Relaxed structures: Al0.75Ga0.25N/In0.0625Al0.25Ga0.6875N on GaN(0001)

Each layer is strained to the substrate's lattice, and an alloy is one quasirandom cell.

A superlattice of the two layers (Al24Ga23InN48), relaxed in r2SCAN:
96
Lattice="6.364 0 0 -3.182 5.5114 0 0 0 30.4505" pbc="T T T"
N 1.588 0.924 0.655
N 4.771 0.919 0.674
N 0.001 3.673 0.679
N 3.176 3.673 0.677
Al 0.001 1.833 1.229
Al 3.176 1.836 1.232
Al -1.596 4.6 1.219
Al 1.591 4.595 1.234
N 0.001 1.795 3.119
N 3.177 1.835 3.134
N -1.629 4.619 3.11
N 1.624 4.615 3.125
Al 1.589 0.918 3.716
Al 4.77 0.922 3.707
Ga -0.006 3.676 3.708
Al 3.184 3.675 3.701
N 1.589 0.917 5.623
N 4.772 0.958 5.604
N 3.218 3.658 5.595
N -0.037 3.658 5.655
Al -0.001 1.835 6.199
Al 3.18 1.842 6.186
Al -1.599 4.594 6.21
Ga 1.597 4.594 6.212
N -0.001 1.877 8.092
N 3.18 1.882 8.081
N -1.596 4.555 8.112
N 1.592 4.555 8.169
Ga 1.592 0.922 8.71
Ga 4.768 0.929 8.719
Al -0.008 3.674 8.715
Al 3.186 3.672 8.719
N -0.004 3.674 10.621
N 3.185 3.671 10.621
N 1.593 0.922 10.668
N 4.769 0.925 10.675
Al 0 1.842 11.21
Al 3.181 1.843 11.224
Al -1.593 4.592 11.203
Al 1.591 4.59 11.199
N 0.001 1.8 13.096
N 3.181 1.839 13.122
N -1.624 4.614 13.097
N 1.624 4.613 13.094
Al 1.588 0.921 13.688
Al 4.776 0.922 13.685
Ga -0.001 3.673 13.697
Al 3.182 3.676 13.68
N 1.556 0.94 15.591
N 4.809 0.942 15.588
N -0.001 3.636 15.648
N 3.184 3.676 15.569
Al 0.001 1.831 16.219
Ga 3.182 1.839 16.214
Ga -1.596 4.599 16.225
Ga 1.598 4.598 16.214
N 0.004 1.835 18.128
N 3.181 1.839 18.18
N -1.592 4.594 18.183
N 1.596 4.592 18.164
Ga 1.587 0.921 18.808
Ga 4.78 0.916 18.787
Ga 0.008 3.672 18.792
Ga 3.178 3.678 18.81
N 4.778 0.869 20.74
N 1.592 0.879 20.782
N 0.012 3.713 20.763
N 3.175 3.714 20.777
Al -1.586 4.569 21.34
Ga -0.016 1.844 21.357
Ga 3.204 1.84 21.358
Al 1.591 4.593 21.374
N -1.584 4.477 23.218
N -0.125 1.866 23.298
N 3.314 1.863 23.305
N 1.591 4.634 23.303
Ga -0.003 3.668 23.947
Ga 3.192 3.673 23.932
In 1.592 0.905 23.978
Al 4.779 0.92 23.952
N 4.813 0.937 25.881
N 0 3.632 25.934
N 3.186 3.675 25.908
N 1.557 0.935 26.105
Ga 1.592 4.598 26.541
Al -0.018 1.84 26.577
Ga 3.206 1.841 26.575
Ga -1.588 4.572 26.593
N -0.019 1.844 28.481
N 3.19 1.843 28.532
N -1.594 4.583 28.546
N 1.588 4.596 28.512
Ga 1.581 0.927 29.13
Ga 4.774 0.92 29.16
Ga 0.001 3.669 29.16
Ga 3.175 3.675 29.165

A superlattice of the two layers (Al24Ga23InN48), relaxed in r2SCAN:
96
Lattice="6.364 0 0 -3.182 5.5114 0 0 0 30.4505" pbc="T T T"
N 0 1.796 0.644
N -1.629 4.62 0.578
N 1.624 4.616 0.594
N 3.178 1.836 0.66
Al 1.59 0.912 1.212
Al 4.77 0.916 1.206
Ga -0.007 3.683 1.195
Al 3.184 3.681 1.188
N 1.59 0.913 3.118
N 4.772 0.955 3.102
N -0.037 3.66 3.144
N 3.218 3.661 3.085
Al 0 1.835 3.69
Al 3.18 1.842 3.678
Al -1.598 4.594 3.704
Ga 1.597 4.592 3.709
N -0.001 1.879 5.584
N 3.18 1.883 5.573
N -1.595 4.553 5.606
N 1.592 4.554 5.665
Ga 1.592 0.922 6.202
Ga 4.769 0.93 6.213
Al -0.008 3.673 6.212
Al 3.187 3.672 6.214
N -0.004 3.673 8.118
N 3.184 3.67 8.113
N 1.593 0.922 8.159
N 4.769 0.924 8.17
Al 0.001 1.84 8.706
Al 3.18 1.843 8.715
Al -1.595 4.591 8.694
Al 1.593 4.589 8.694
N 0.003 1.797 10.593
N 3.179 1.839 10.611
N -1.628 4.615 10.585
N 1.627 4.611 10.591
Al 1.591 0.918 11.184
Al 4.772 0.922 11.175
Ga -0.004 3.674 11.183
Al 3.185 3.673 11.179
N 1.592 0.918 13.091
N 4.774 0.962 13.072
N -0.036 3.654 13.128
N 3.221 3.653 13.072
Al 0.003 1.83 13.674
Al 3.181 1.838 13.664
Al -1.596 4.597 13.675
Ga 1.598 4.595 13.671
N 0.004 1.835 15.573
N 3.18 1.838 15.568
N -1.593 4.594 15.572
N 1.595 4.59 15.611
Ga 1.593 0.917 16.225
Ga 4.773 0.919 16.213
Ga -0.001 3.674 16.221
Ga 3.184 3.673 16.229
N 1.594 0.877 18.202
N 4.774 0.871 18.165
N 0.009 3.714 18.189
N 3.177 3.713 18.197
Ga -0.016 1.843 18.777
Ga 3.203 1.841 18.784
Al -1.588 4.57 18.766
Al 1.591 4.593 18.792
N -1.586 4.479 20.643
N -0.126 1.866 20.719
N 3.312 1.863 20.73
N 1.59 4.635 20.723
In 1.59 0.907 21.404
Al 4.779 0.921 21.375
Ga -0.004 3.669 21.365
Ga 3.19 3.674 21.355
N 4.813 0.938 23.306
N 3.187 3.676 23.331
N 0.001 3.633 23.353
N 1.558 0.936 23.532
Al -0.018 1.843 24.003
Ga 3.207 1.844 24
Ga -1.587 4.572 24.016
Ga 1.591 4.597 23.962
N -0.018 1.849 25.909
N 1.588 4.594 25.932
N 3.191 1.847 25.961
N -1.593 4.581 25.967
Ga 1.582 0.924 26.548
Ga 4.775 0.918 26.579
Ga 0.002 3.674 26.589
Ga 3.175 3.68 26.593
N 1.588 0.882 28.517
N 4.771 0.877 28.536
N 0.001 3.714 28.563
N 3.176 3.715 28.561
Ga 0.001 1.833 29.14
Ga 3.176 1.835 29.143
Al -1.596 4.597 29.128
Al 1.591 4.594 29.145
